Relaxed point defects in Ag2In2TeSe3 (C2)

Each is one defect in a periodic cell, named by the atoms that it adds and removes. Nearby atoms may have rearranged, and its site needn't be the most stable one. Unless it was free, the lattice is the bulk crystal's, which may come from another functional.

Te in place of one Ag atom (Ag11In12Se18Te7, charge +3), loosely relaxed in r2SCAN+rVV10:
48
Lattice="3.9253 -9.2522 5.5737 3.9253 9.2522 5.5737 -5.6296 0 11.147" pbc="T T T"
Se 1.359 1.854 3.95
Se 1.337 -4.551 4.15
Te -0.405 0.002 4.876
Te 3.854 -1.569 5.552
Te 3.884 4.63 5.583
Ag 1.647 -3.048 6.306
Ag 1.757 3.015 6.28
Se -0.099 4.723 7.035
Se -0.292 -1.532 7.247
In 4.471 -5.814 7.468
In 4.613 0.079 7.677
In 4.638 6.219 7.725
Se 2.569 1.584 8.305
Se 2.49 7.768 8.324
Se 2.478 -4.461 8.389
In 0.488 -6.041 8.842
In 0.568 0.178 9.131
In 0.362 6.276 9.105
Se 5.161 -1.458 9.718
Se -1.487 -4.623 9.792
Se -1.508 1.61 9.754
Ag 3.333 3.041 10.343
Ag -3.461 -0.002 10.399
Ag 3.246 -3.077 10.503
Te 1.189 -7.775 11.129
Te 1.18 4.592 11.132
Te 1.081 -1.554 11.211
Ag 5.666 0.014 11.83
Ag -1.111 -3.073 11.901
Ag -1.026 3.106 11.869
Se 3.716 1.605 12.535
Se -3.026 -1.426 12.567
In 1.688 0.153 13.306
In 1.869 -6.022 13.405
In 1.586 6.117 13.4
Se -0.277 -4.64 13.839
Se -0.324 1.674 13.952
Se -0.318 7.744 13.989
In -2.321 -6.102 14.546
In -2.265 0.084 14.54
In -2.396 6.301 14.592
Se 2.316 -1.433 15.296
Ag 0.374 -3.135 15.894
Ag 0.423 3.092 16.036
Te -1.699 -7.719 16.708
Ag 2.89 -0.109 17.473
Se 0.976 -4.466 18.104
Se 1.006 1.591 18.115

Te in place of one Ag atom (Ag11In12Se18Te7, charge +1), loosely relaxed in r2SCAN+rVV10:
48
Lattice="3.9253 -9.2522 5.5737 3.9253 9.2522 5.5737 -5.6296 0 11.147" pbc="T T T"
Se 1.644 2.132 3.946
Te 3.794 -7.747 5.515
Te 3.725 -1.46 5.501
Te -0.082 0.571 5.48
Te 3.926 4.625 5.599
Ag 1.666 -3.178 6.239
Ag 1.795 3.112 6.595
Se -0.239 -1.598 7.229
In 4.526 -5.918 7.432
In 4.597 0.075 7.655
In 4.454 6.348 7.703
Se 2.524 -4.524 8.333
Se 2.618 1.544 8.493
Se 2.475 7.794 8.496
In 0.542 -6.095 8.851
In 0.461 6.282 8.967
In 0.52 0.126 9.098
Se 5.196 -1.522 9.632
Se 5.192 4.705 9.614
Se -1.472 -4.673 9.72
Se -1.559 1.584 9.699
Ag 3.226 -3.071 10.423
Ag -3.545 0.026 10.428
Ag 3.326 3.097 10.516
Te 1.086 4.576 11.093
Te 1.189 -7.753 11.165
Te 1.074 -1.561 11.217
Ag -1.123 -3.112 11.835
Ag -1.086 3.05 11.842
Ag 5.711 -0.282 11.88
Se -3.047 -1.456 12.544
Se 3.834 1.511 12.547
Se 3.703 -4.54 12.567
In 1.757 0.128 13.303
In 1.61 6.104 13.329
In 1.732 -6.016 13.374
Se -0.355 -4.578 13.896
Se -0.259 1.642 13.902
Se -0.31 7.694 13.996
In -2.335 0.175 14.43
In -2.387 -6.087 14.502
In -2.375 6.189 14.545
Se 2.361 -1.48 15.264
Ag 0.272 -2.974 15.897
Ag 0.429 3.051 16.014
Ag 2.915 -0.185 17.452
Se 0.951 -4.446 17.978
Se 1.02 1.541 18.089

Te in place of one Ag atom (Ag11In12Se18Te7, charge +2, atomic moments summing to 0.7 μB), loosely relaxed in r2SCAN+rVV10:
48
Lattice="3.9253 -9.2522 5.5737 3.9253 9.2522 5.5737 -5.6296 0 11.147" pbc="T T T"
Se 1.561 1.999 3.761
Se 1.288 -4.564 4.055
Te -0.089 0.534 5.417
Te 3.834 -7.712 5.504
Te 3.71 -1.487 5.518
Te 3.792 4.559 5.616
Ag 1.609 -3.164 6.255
Ag 1.65 2.83 6.3
Se -0.118 4.682 7.007
Se -0.261 -1.543 7.265
In 4.455 -5.785 7.361
In 4.61 0.084 7.648
In 4.46 6.294 7.712
Se 2.478 -4.468 8.382
Se 2.596 1.578 8.41
Se 2.529 7.82 8.504
In 0.519 -6.083 8.878
In 0.504 6.296 8.999
In 0.552 0.136 9.166
Se 5.178 -1.472 9.671
Se -1.519 1.616 9.735
Se -1.511 -4.683 9.752
Ag -3.509 0.064 10.391
Ag 3.264 -3.071 10.493
Ag 3.328 3.067 10.472
Te 1.116 4.579 11.113
Te 1.197 -7.739 11.207
Te 1.101 -1.561 11.257
Ag -1.099 -3.117 11.84
Ag 5.746 -0.201 11.905
Ag -1.08 3.096 11.88
Se -3.067 -1.505 12.475
Se 3.832 1.543 12.552
In 1.765 0.16 13.329
In 1.785 -5.976 13.414
In 1.605 6.102 13.358
Se -0.319 -4.563 13.905
Se -0.283 1.642 13.923
Se -0.325 7.67 14.046
In -2.283 0.063 14.387
In -2.36 -6.087 14.476
In -2.426 6.209 14.573
Se 2.398 -1.465 15.27
Ag 0.299 -2.929 15.891
Ag 0.361 3.068 16.054
Ag 2.954 -0.214 17.487
Se 0.951 -4.408 17.991
Se 1.048 1.532 18.071

Te in place of one In atom (Ag12In11Se18Te7, charge +1), relaxed in r2SCAN+rVV10:
48
Lattice="3.9253 -9.2522 5.5737 3.9253 9.2522 5.5737 -5.6296 0 11.147" pbc="T T T"
Se 1.26 1.376 4.188
Ag -0.763 -0.157 4.872
Te 3.86 4.605 5.524
Te 3.986 -7.576 5.76
Ag 1.708 -3.009 6.149
Ag 1.725 2.971 6.221
Se -0.199 -1.459 7.063
In 4.551 0.129 7.749
In 4.558 6.242 7.665
Te 4.622 -5.817 7.973
Se 2.281 -4.428 8.296
Se 2.505 1.613 8.348
Se 2.533 7.736 8.314
In 0.355 -6.06 9.009
In 0.488 0.118 9.023
In 0.495 6.26 8.963
Se 5.234 -1.446 9.729
Se -1.52 1.644 9.697
Se 5.175 4.684 9.674
Ag 3.281 -3.128 10.368
Ag 3.228 3.062 10.417
Ag -3.468 0.054 10.483
Te 1.121 -7.684 11.12
Te 1.117 -1.563 11.141
Te 1.109 4.673 11.162
Ag -1.049 -3.132 11.855
Ag 5.725 0.018 11.87
Ag -0.961 2.997 11.884
Se 3.772 -4.559 12.547
Se -2.98 -1.496 12.572
Se 3.748 1.632 12.566
In 1.766 -6.051 13.269
In 1.754 0.102 13.263
In 1.712 6.305 13.331
Se -0.278 -4.575 13.922
Se -0.281 1.571 13.973
Se -0.279 7.86 13.983
In -2.317 -6.015 14.611
In -2.268 0.011 14.575
In -2.29 6.332 14.556
Se 2.469 -1.418 15.257
Se 2.288 4.692 15.302
Ag 0.513 -3.026 15.873
Ag 0.401 3.009 16.088
Te -1.643 -1.568 16.759
Ag 2.905 -0.008 17.441
Se 1.108 -4.455 18.023
Se 0.975 1.604 18.248

Ag in place of one Se atom (Ag13In12Se17Te6, charge +1), loosely relaxed in r2SCAN+rVV10:
48
Lattice="3.9253 -9.2522 5.5737 3.9253 9.2522 5.5737 -5.6296 0 11.147" pbc="T T T"
Se 1.203 1.594 4.073
Ag -0.687 -0.084 4.901
Te 3.922 -7.646 5.654
Ag 1.623 -2.864 5.924
Ag 1.802 2.974 6.206
Se -0.192 -1.5 7.091
Se -0.11 4.628 7.051
In 4.551 0.151 7.677
In 4.536 6.244 7.686
In 4.342 -5.902 7.816
Ag 2.519 -3.928 8.379
Se 2.522 1.621 8.357
Se 2.521 7.743 8.359
In 0.687 -5.907 8.891
In 0.49 0.151 9.021
In 0.502 6.248 9.03
Se 5.235 -1.492 9.612
Se -1.484 -4.618 9.68
Se -1.57 1.599 9.689
Se 5.15 4.617 9.658
Ag -3.528 -0.015 10.452
Ag 3.234 2.968 10.515
Ag 3.416 -2.824 10.816
Te 1.131 -7.643 11.052
Te 1.038 -1.566 11.152
Te 1.09 4.591 11.181
Ag 5.736 -0.086 11.812
Ag -1.133 -3.194 11.851
Ag -1.074 3.015 11.878
Se -3.002 -1.494 12.573
Se 3.836 1.582 12.64
In 1.727 -6.076 13.266
In 1.784 0.101 13.308
In 1.698 6.233 13.337
Se -0.296 -4.578 13.932
Se -0.294 1.553 13.929
Se -0.295 7.797 13.928
In -2.381 0.111 14.541
In -2.291 6.234 14.518
In -2.316 -6.085 14.59
Se 2.405 -1.496 15.283
Ag 0.522 -3.182 16.014
Ag 0.477 3.015 15.984
Te -1.652 -1.563 16.696
Te -1.681 4.593 16.675
Ag 2.952 -0.015 17.396
Se 0.889 -4.617 18.176
Se 0.986 1.593 18.163

Ag in place of one Se atom (Ag13In12Se17Te6, charge +3), loosely relaxed in r2SCAN+rVV10:
48
Lattice="3.9253 -9.2522 5.5737 3.9253 9.2522 5.5737 -5.6296 0 11.147" pbc="T T T"
Se 1.312 -4.565 4.165
Se 1.483 1.561 4.17
Ag -0.434 -0.136 4.808
Te 3.78 -7.703 5.66
Te 4.016 -1.704 5.716
Ag 1.517 -2.75 6.009
Ag 1.828 3.166 6.238
Se -0.305 -1.43 7.178
In 4.606 0.138 7.725
In 4.62 6.252 7.738
Se 2.552 1.647 8.277
Se 2.563 7.679 8.417
Ag 0.699 -3.353 8.883
In 0.504 6.207 8.987
In 0.266 -6.231 9.053
In 0.479 0.329 9.051
Se 5.177 -1.451 9.728
Se -1.596 1.726 9.722
Ag 3.263 3.069 10.354
Ag -3.555 0.098 10.461
Ag 3.158 -2.795 10.624
Te 1.343 -7.726 11.075
Te 1.047 4.507 11.129
Te 0.882 -1.473 11.155
Ag -1.284 -3.145 11.882
Ag 5.622 -0.189 11.98
Ag -1.224 3.084 12.008
Se 3.776 -4.513 12.49
Se 3.779 1.622 12.507
Se -3.023 -1.381 12.611
In -4.122 2.741 13.039
In 1.778 -6.009 13.245
In 1.5 6.251 13.206
In 1.834 0.078 13.317
Se -0.291 -4.572 13.833
Se -0.261 1.513 13.904
Se -0.331 7.879 13.965
In -2.277 -6.041 14.607
In -2.178 -0.075 14.713
In -2.319 6.341 14.657
Se 2.504 -1.435 15.302
Se 2.274 4.689 15.263
Ag 0.528 -3.055 15.754
Ag 0.408 2.89 16.017
Te -1.582 4.632 16.698
Ag 3.036 0.073 17.408
Se 0.934 -4.308 18.101
Se 1.027 1.604 18.205

Ag in place of one Se atom (Ag13In12Se17Te6, charge -1), relaxed in r2SCAN+rVV10:
48
Lattice="3.9253 -9.2522 5.5737 3.9253 9.2522 5.5737 -5.6296 0 11.147" pbc="T T T"
Se 1.308 1.489 4.08
Ag -0.882 0.174 4.833
Te 3.667 -1.8 5.748
Te 4.042 -7.372 5.864
Ag 1.846 2.897 6.204
Ag 1.197 -3.537 6.359
Se -0.301 -1.393 6.902
Se -0.06 4.552 7.135
In 4.563 0.045 7.667
In 4.529 6.244 7.66
In 4.628 -5.565 8.191
In 0.401 -5.473 8.336
Se 2.548 1.555 8.366
Se 2.515 7.735 8.386
Ag 2.606 -3.907 8.628
In 0.482 0.068 8.923
In 0.501 6.215 9.069
Se -1.547 1.557 9.625
Se 5.17 4.582 9.571
Se 5.413 -1.342 9.718
Ag 3.25 2.965 10.5
Ag -3.6 0.083 10.579
Te 1.028 -7.269 10.739
Ag 3.714 -2.896 10.886
Te 1.164 -1.719 10.996
Te 1.157 4.634 11.243
Ag -1.043 -3.254 11.798
Ag -0.916 2.862 11.849
Ag 5.93 0.105 11.906
Se -2.958 -1.561 12.563
Se 3.761 1.477 12.596
Se -2.727 4.666 12.569
In 1.693 -6.135 13.168
In 1.776 -0.056 13.223
In 1.621 6.414 13.365
Se -0.292 -4.613 13.943
Se -0.309 1.348 13.943
Se -0.313 8.042 13.891
In -2.204 6.35 14.451
In -2.288 -6.175 14.621
In -2.37 -0.105 14.66
Se 2.153 4.682 15.211
Se 2.347 -1.575 15.274
Ag 0.323 2.924 15.985
Ag 0.326 -3.149 16.096
Te -1.753 4.657 16.627
Ag 3.1 0.125 17.18
Se 0.978 1.535 18.145

Ag in place of one Se atom (Ag13In12Se17Te6, charge +2, atomic moments summing to 0.6 μB), relaxed in r2SCAN+rVV10:
48
Lattice="3.9253 -9.2522 5.5737 3.9253 9.2522 5.5737 -5.6296 0 11.147" pbc="T T T"
Se 1.424 1.539 4.157
Ag -0.597 -0.054 4.835
Te 3.785 -7.712 5.645
Te 3.995 -1.687 5.708
Ag 1.55 -2.861 5.972
Ag 1.792 3.107 6.264
Se -0.282 -1.45 7.14
In 4.567 0.134 7.747
In 4.58 6.229 7.723
Se 2.513 1.625 8.325
Se 2.548 7.678 8.427
Ag 1.167 -3.18 8.765
In 0.665 -5.848 8.912
In 0.486 6.212 9.027
In 0.432 0.274 9.054
Se 5.194 -1.458 9.729
Se -1.619 1.704 9.735
Se 5.168 4.62 9.697
Ag -3.566 0.048 10.466
Ag 3.198 3.006 10.459
Ag 3.223 -2.822 10.706
Te 1.206 -7.659 11.008
Te 0.908 -1.476 11.189
Te 1.026 4.54 11.178
Ag -1.262 -3.184 11.797
Ag 5.608 -0.179 11.983
Ag -1.249 3.098 12.015
Se 3.761 -4.553 12.559
Se -3.026 -1.444 12.606
Se 3.849 1.666 12.603
In -4.155 2.76 13.047
In 1.736 -6.077 13.224
In 1.865 0.171 13.312
In 1.584 6.209 13.319
Se -0.306 -4.58 13.828
Se -0.305 1.508 13.91
Se -0.312 7.851 13.945
In -2.295 -6.047 14.589
In -2.298 6.336 14.649
In -2.225 -0.088 14.687
Se 2.48 -1.415 15.279
Se 2.288 4.605 15.26
Ag 0.508 -3.033 15.726
Ag 0.415 2.918 16
Te -1.647 4.602 16.694
Ag 2.983 0.056 17.416
Se 0.897 -4.292 18.094
Se 0.98 1.596 18.196

Ag in place of one Te atom (Ag13In12Se18Te5, charge +1), relaxed in r2SCAN+rVV10:
48
Lattice="3.9253 -9.2522 5.5737 3.9253 9.2522 5.5737 -5.6296 0 11.147" pbc="T T T"
Se 1.302 1.712 3.997
Se 1.37 -4.539 4.221
Ag -0.579 0.101 4.86
Ag 3.925 -8.081 5.577
Ag 1.708 3.059 6.268
Ag 1.74 -3.011 6.368
Se -0.212 -1.391 7.022
In 4.478 -6.153 7.447
In 4.524 0.17 7.706
In 4.607 6.186 7.738
Se 2.553 -4.597 8.307
Se 2.459 1.626 8.36
Se 2.626 7.761 8.42
In 0.489 -6.026 8.998
In 0.435 0.129 9.048
In 0.5 6.315 9.001
Se -1.517 -4.502 9.7
Se 5.259 -1.399 9.698
Se -1.6 1.656 9.751
Ag -3.319 -0.225 10.305
Ag 3.312 -3.093 10.355
Ag 3.29 3.116 10.378
Te 1.11 -7.688 11.144
Te 1.109 -1.585 11.141
Te 1.121 4.656 11.141
Ag -1.108 -3.077 11.923
Ag -1.047 3.119 11.91
Ag 5.54 -0.235 11.984
Se 3.82 1.648 12.54
Se 3.737 -4.502 12.587
Se -3.052 -1.391 12.59
In 1.788 0.121 13.241
In 1.729 -6.02 13.291
In 1.726 6.318 13.284
Se -0.232 1.623 13.932
Se -0.396 7.765 13.868
Se -0.342 -4.593 13.972
In -2.384 6.195 14.547
In -2.303 0.175 14.58
In -2.248 -6.163 14.842
Se 2.435 -1.4 15.266
Ag 0.478 -3.017 15.917
Ag 0.513 3.06 16.022
Te -1.704 -1.503 16.712
Te -1.706 4.584 16.713
Ag 2.797 0.096 17.424
Se 0.868 -4.539 18.065
Se 0.92 1.706 18.291

Ag in place of one Te atom (Ag13In12Se18Te5, charge +3), loosely relaxed in r2SCAN+rVV10:
48
Lattice="3.9253 -9.2522 5.5737 3.9253 9.2522 5.5737 -5.6296 0 11.147" pbc="T T T"
Se 1.22 -4.532 4.147
Se 1.23 1.451 4.183
Ag -0.785 -0.083 4.997
Te 3.891 4.598 5.655
Ag 1.795 -2.997 6.184
Ag 1.699 2.998 6.259
Se -0.095 -1.439 7.096
In 4.314 0.155 7.711
In 4.512 6.352 7.734
Se 2.471 -4.503 8.285
In 4.666 -5.755 8.361
Se 2.395 1.68 8.44
Se 2.532 7.856 8.399
In 0.526 6.317 9.039
In 0.505 -6.063 9.065
In 0.402 0.137 9.125
Se 5.306 -1.439 9.62
Se -1.427 -4.468 9.809
Se -1.669 1.615 9.763
Ag -3.332 -0.324 10.278
Ag 3.302 -3.16 10.413
Ag 3.212 3.083 10.499
Te 1.086 -7.678 11.222
Te 1.166 -1.562 11.178
Te 1.086 4.658 11.19
Ag 5.408 -0.286 11.903
Ag -0.989 2.994 11.865
Ag -1.008 -3.052 12.047
Se 3.796 -4.516 12.623
Se -3.018 -1.419 12.587
Se 3.842 1.658 12.602
Se -2.978 4.586 12.62
In 1.8 -6.028 13.319
In 1.823 0.123 13.282
In 1.906 6.231 13.309
Se -0.292 7.682 13.795
Se -0.209 1.619 13.94
In -2.451 -5.639 14.096
Se -0.197 -4.504 14.108
In -2.252 0.162 14.53
In -2.234 6.147 14.577
Se 2.417 -1.456 15.275
Ag 0.449 3.268 15.828
Ag 0.549 -3.02 16.188
Te -1.66 -1.492 16.686
Ag 2.804 0.059 17.364
Se 0.803 1.677 18.115
Ag 1.743 0.262 20.136

Ag in place of one Te atom (Ag13In12Se18Te5, charge -1), relaxed in r2SCAN+rVV10:
48
Lattice="3.9253 -9.2522 5.5737 3.9253 9.2522 5.5737 -5.6296 0 11.147" pbc="T T T"
Se 1.439 -4.583 4.083
Se 1.414 1.702 4.372
Ag -0.578 0.088 4.858
Ag 3.929 -8.107 5.578
Te 3.918 4.704 5.567
Ag 1.738 -3.214 6.337
Ag 1.804 3.178 6.516
Se -0.135 -1.434 7.005
In 4.548 -6.503 7.599
In 4.554 0.154 7.602
In 4.611 6.261 7.761
Se 2.633 -4.67 8.339
Se 2.573 7.821 8.39
Se 2.549 1.594 8.469
In 0.524 -5.972 9.021
In 0.474 0.129 9.016
In 0.481 6.358 8.997
Se -1.507 -4.454 9.707
Se 5.245 -1.337 9.674
Se -1.515 1.718 9.696
Ag 3.312 -3.062 10.303
Ag -3.248 -0.11 10.332
Ag 3.339 3.219 10.417
Te 1.109 -7.684 11.145
Te 1.105 -1.574 11.14
Te 1.118 4.695 11.143
Ag -1.11 3.228 11.883
Ag -1.113 -3.053 11.973
Ag 5.479 -0.135 11.958
Se 3.726 -4.447 12.576
Se -3.042 -1.331 12.612
Se 3.745 1.697 12.593
In 1.695 -5.962 13.264
In 1.747 0.119 13.269
In 1.749 6.362 13.289
Se -0.322 1.59 13.823
Se -0.424 -4.67 13.938
Se -0.335 7.829 13.905
In -2.383 6.281 14.524
In -2.313 -6.521 14.687
In -2.334 0.155 14.684
Se 2.362 -1.441 15.281
Ag 0.405 3.185 15.776
Ag 0.486 -3.22 15.937
Te -1.7 -1.63 16.714
Ag 2.794 0.077 17.432
Se 0.807 1.701 17.916
Se 0.793 -4.566 18.204

Ag in place of one Te atom (Ag13In12Se18Te5, charge -3), relaxed in r2SCAN+rVV10:
48
Lattice="3.9253 -9.2522 5.5737 3.9253 9.2522 5.5737 -5.6296 0 11.147" pbc="T T T"
Se 1.367 1.641 4.151
Ag -0.582 0.036 4.913
Te 3.891 4.736 5.542
Ag 1.792 -3.361 6.299
Ag 1.832 3.039 6.329
Se -0.085 -1.52 7.02
In 4.693 -6.59 7.179
In 4.45 0.105 7.62
In 4.515 6.398 7.721
Se 2.71 -4.801 8.311
Se 2.47 7.945 8.315
Se 2.432 1.583 8.453
In 0.578 -6.058 8.958
In 0.341 0.12 9.025
In 0.508 6.347 8.966
Se -1.486 -4.578 9.635
Se 5.046 4.747 9.599
Se 5.132 -1.432 9.676
Se -1.787 1.505 9.712
Ag 3.221 -3.197 10.328
Ag 3.245 3.065 10.559
Te 1.11 -1.558 11.144
Ag -4.304 0.38 11.113
Te 1.051 4.663 11.127
Te 1.091 -7.688 11.188
Ag 6.443 0.162 11.654
Ag -1.116 3.014 11.781
Ag -1.06 -3.171 11.875
Se 4.01 1.522 12.546
Se 3.764 -4.543 12.6
Se -2.956 -1.416 12.572
In 1.88 0.127 13.25
In 1.713 6.346 13.274
In 1.708 -6.009 13.354
Se -0.253 1.54 13.842
Se -0.343 -4.605 13.959
Se -0.203 7.892 14.172
In -2.345 6.361 14.48
In -2.317 0.079 14.638
Se 2.469 -1.365 15.325
In -2.153 -5.884 15.711
Ag 0.374 3.154 15.832
Ag 0.599 -3.147 15.941
Te -1.703 -1.677 16.697
Ag 2.778 0.074 17.656
Se 0.721 1.704 18.07
Se 0.972 -4.521 18.173
Ag 1.7 0.786 20.312

Ag in place of one Te atom (Ag13In12Se18Te5, charge +2, atomic moments summing to 0.6 μB), relaxed in r2SCAN+rVV10:
48
Lattice="3.9253 -9.2522 5.5737 3.9253 9.2522 5.5737 -5.6296 0 11.147" pbc="T T T"
Se 1.315 -4.591 4.198
Se 1.242 1.447 4.163
Ag -0.836 -0.09 4.906
Te 3.902 4.574 5.614
Ag 1.731 -2.988 6.211
Ag 1.693 3.002 6.259
Se -0.157 -1.408 7.068
In 4.419 0.196 7.631
In 4.623 6.217 7.767
In 4.677 -5.787 8.298
Se 2.475 -4.527 8.282
Se 2.607 7.787 8.315
Se 2.43 1.654 8.413
In 0.481 -6.07 9.048
In 0.532 6.346 8.99
In 0.418 0.147 9.094
Se 5.29 -1.416 9.6
Se -1.494 -4.497 9.741
Se -1.646 1.644 9.734
Ag -3.406 -0.187 10.327
Ag 3.315 -3.135 10.382
Ag 3.228 3.11 10.461
Te 1.053 -7.687 11.215
Te 1.164 -1.569 11.154
Te 1.089 4.688 11.153
Ag 5.635 -0.136 11.832
Ag -1.021 3.068 11.848
Ag -1.031 -3.069 11.947
Se 3.775 -4.511 12.6
Se -3.021 -1.424 12.561
Se 3.867 1.648 12.566
In 1.738 -5.982 13.307
In 1.848 0.107 13.26
In 1.814 6.287 13.296
Se -0.355 7.763 13.828
Se -0.219 1.594 13.869
Se -0.32 -4.557 14.004
In -2.239 0.115 14.527
In -2.267 6.171 14.568
In -2.25 -6.141 14.799
Se 2.466 -1.395 15.302
Ag 0.445 3.141 15.856
Ag 0.54 -3.039 15.959
Te -1.67 -1.542 16.682
Ag 2.675 0.149 17.47
Se 0.905 -4.595 18.137
Se 0.782 1.784 18.156
Ag 1.745 0.405 20.622

Ag in place of one In atom (Ag13In11Se18Te6, charge -2), relaxed in r2SCAN+rVV10:
48
Lattice="3.9253 -9.2522 5.5737 3.9253 9.2522 5.5737 -5.6296 0 11.147" pbc="T T T"
Se 1.326 -4.527 4.081
Se 1.254 1.614 4.152
Ag -0.635 -0.015 4.85
Te 3.938 -7.651 5.633
Te 3.86 4.682 5.551
Ag 1.738 -3.117 6.307
Ag 1.774 2.991 6.291
Se -0.199 -1.445 7.035
In 4.558 0.062 7.713
In 4.579 6.304 7.682
Ag 4.564 -6.039 7.758
Se 2.49 -4.554 8.331
Se 2.521 7.782 8.342
Se 2.549 1.584 8.396
In 0.506 -5.952 9.005
In 0.482 0.118 9.012
In 0.498 6.285 8.987
Se 5.2 -1.506 9.691
Se -1.51 1.643 9.722
Ag 3.219 -3.155 10.381
Ag 3.356 3.058 10.441
Ag -3.519 0.043 10.453
Te 1.099 -7.682 11.132
Te 1.179 4.64 11.132
Te 1.122 -1.515 11.171
Ag 5.732 -0.001 11.804
Ag -1.045 -3.104 11.871
Ag -1.03 3.136 11.892
Se 3.767 -4.557 12.588
Se -2.96 -1.43 12.608
Se 3.779 1.63 12.634
In 1.743 -6.057 13.292
In 1.743 0.162 13.306
In 1.732 6.284 13.313
Se -0.304 -4.585 13.927
Se -0.33 1.589 13.93
Se -0.269 7.798 13.958
In -2.337 6.265 14.449
In -2.311 -6.145 14.616
In -2.411 0.146 14.658
Se 2.418 -1.446 15.261
Se 2.322 4.696 15.3
Ag 0.523 -3.136 16.007
Ag 0.354 3.068 16
Te -1.681 -1.589 16.711
Ag 2.878 -0.019 17.458
Se 0.941 -4.551 18.136
Se 0.905 1.613 18.137

Ag in place of one In atom (Ag13In11Se18Te6, charge -1, atomic moments summing to 0.7 μB), relaxed in r2SCAN+rVV10:
48
Lattice="3.9253 -9.2522 5.5737 3.9253 9.2522 5.5737 -5.6296 0 11.147" pbc="T T T"
Se 1.305 -4.526 4.111
Se 1.253 1.615 4.141
Ag -0.632 -0.012 4.855
Te 3.873 4.656 5.553
Te 3.924 -7.633 5.662
Ag 1.736 -3.091 6.318
Ag 1.765 2.988 6.285
Se -0.198 -1.448 7.032
In 4.553 0.08 7.716
In 4.573 6.286 7.688
Ag 4.604 -6.018 7.757
Se 2.52 -4.569 8.298
Se 2.531 7.782 8.347
Se 2.53 1.589 8.397
In 0.52 -5.992 8.988
In 0.471 0.118 9.016
In 0.495 6.296 8.985
Se -1.568 -4.571 9.722
Se 5.2 -1.51 9.686
Se -1.543 1.636 9.729
Ag 3.221 -3.167 10.368
Ag 3.326 3.063 10.445
Ag -3.536 0.035 10.471
Te 1.11 -7.687 11.135
Te 1.156 4.649 11.137
Te 1.118 -1.545 11.158
Ag 5.742 -0.022 11.8
Ag -1.052 -3.109 11.87
Ag -1.035 3.136 11.88
Se 3.768 -4.553 12.587
Se -2.968 -1.438 12.603
Se 3.785 1.611 12.608
In 1.738 -6.048 13.293
In 1.747 0.145 13.297
In 1.737 6.275 13.323
Se -0.312 -4.578 13.938
Se -0.324 1.592 13.913
Se -0.262 7.81 13.963
In -2.317 6.27 14.479
In -2.329 -6.119 14.616
In -2.4 0.149 14.642
Se 2.414 -1.441 15.269
Ag 0.507 -3.114 16.003
Ag 0.375 3.056 15.99
Te -1.685 -1.57 16.711
Ag 2.88 -0.01 17.459
Se 0.955 -4.52 18.13
Se 0.914 1.62 18.152

In in place of one Se atom (Ag12In13Se17Te6, charge +1), relaxed in r2SCAN+rVV10:
48
Lattice="3.9253 -9.2522 5.5737 3.9253 9.2522 5.5737 -5.6296 0 11.147" pbc="T T T"
Se 1.277 -4.597 4.143
Se 1.32 1.555 4.108
Ag -0.717 0.024 4.815
Te 3.835 4.616 5.572
Te 3.963 -7.525 5.784
Ag 1.586 -2.834 6.045
Ag 1.719 2.963 6.275
Se -0.306 -1.414 7.009
In 4.573 0.123 7.732
In 4.534 6.227 7.714
In 4.847 -5.789 7.874
In 2.526 -4.233 8.351
Se 2.516 1.577 8.358
Se 2.523 7.745 8.356
In 0.201 -5.78 8.826
In 0.458 0.127 8.981
In 0.505 6.239 9
Se 5.329 -1.415 9.708
Se -1.58 1.597 9.651
Ag 3.318 2.948 10.449
Ag -3.564 0.041 10.526
Ag 3.42 -2.824 10.67
Te 1.111 -7.517 10.914
Te 0.999 -1.66 11.064
Te 1.211 4.619 11.133
Ag -1.162 -3.249 11.842
Ag -0.808 2.871 11.809
Ag 5.778 0.034 11.895
Se 3.759 -4.583 12.571
Se -3.01 -1.52 12.583
Se 3.73 1.546 12.613
Se -2.599 4.681 12.569
In 1.702 -6.087 13.22
In 1.759 -0.018 13.252
In 1.599 6.309 13.303
Se -0.296 -4.58 13.931
Se -0.295 1.428 13.933
Se -0.302 7.951 13.921
In -2.29 -6.092 14.639
In -2.351 -0.018 14.603
In -2.204 6.314 14.556
Se 2.414 -1.515 15.279
Se 2.008 4.674 15.285
Ag 0.551 -3.231 16.021
Ag 0.224 2.864 16.059
Te -1.62 -1.664 16.799
Ag 2.994 0.068 17.312
Se 0.989 1.587 18.214

In in place of one Se atom (Ag12In13Se17Te6, charge +3), relaxed in r2SCAN+rVV10:
48
Lattice="3.9253 -9.2522 5.5737 3.9253 9.2522 5.5737 -5.6296 0 11.147" pbc="T T T"
Se 1.337 -4.579 4.06
Ag -0.941 -0.338 5.046
In 1.479 1.121 5.108
Te 3.922 -7.655 5.577
Te 3.545 -1.388 5.599
Ag 1.848 -3.509 6.397
Ag 1.878 3.382 6.776
In 4.316 -5.349 6.996
Se -0.036 -1.638 7.076
In 4.522 6.179 7.643
In 4.684 0.14 7.696
Se 2.535 1.48 8.393
Se 2.523 7.71 8.379
Se 2.624 -4.493 8.673
In 0.5 -6.007 9.023
In 0.429 0.043 9.041
In 0.402 6.32 9.075
Se 5.366 -1.3 9.737
Se -1.463 1.701 9.66
Se -1.468 -4.48 9.784
Ag -3.459 0.183 10.254
Ag 3.184 3.228 10.28
Ag 3.425 -2.785 10.538
Te 1.139 -7.678 11.153
Te 1.119 -1.483 11.25
Te 1.014 4.614 11.18
Ag -1.151 3.025 11.93
Ag -1.133 -2.933 11.965
Ag 5.715 0.038 12.027
Se -3.214 -1.356 12.433
Se 3.885 1.848 12.472
Se 3.71 -4.417 12.585
In 1.926 0.364 13.197
In 1.753 -5.987 13.275
In 1.746 6.234 13.313
Se -0.333 -4.555 13.927
Se -0.324 1.505 13.913
Se -0.244 7.767 13.954
In -1.313 -0.87 14.095
In -2.334 -6.147 14.443
In -2.331 6.323 14.524
Se 2.348 -1.308 15.198
Ag 0.215 -2.728 15.814
Ag 0.557 3.062 15.876
Te -1.699 4.527 16.574
Ag 2.966 -0.097 17.448
Se 0.995 -4.281 17.909
Se 1.004 1.59 18.005
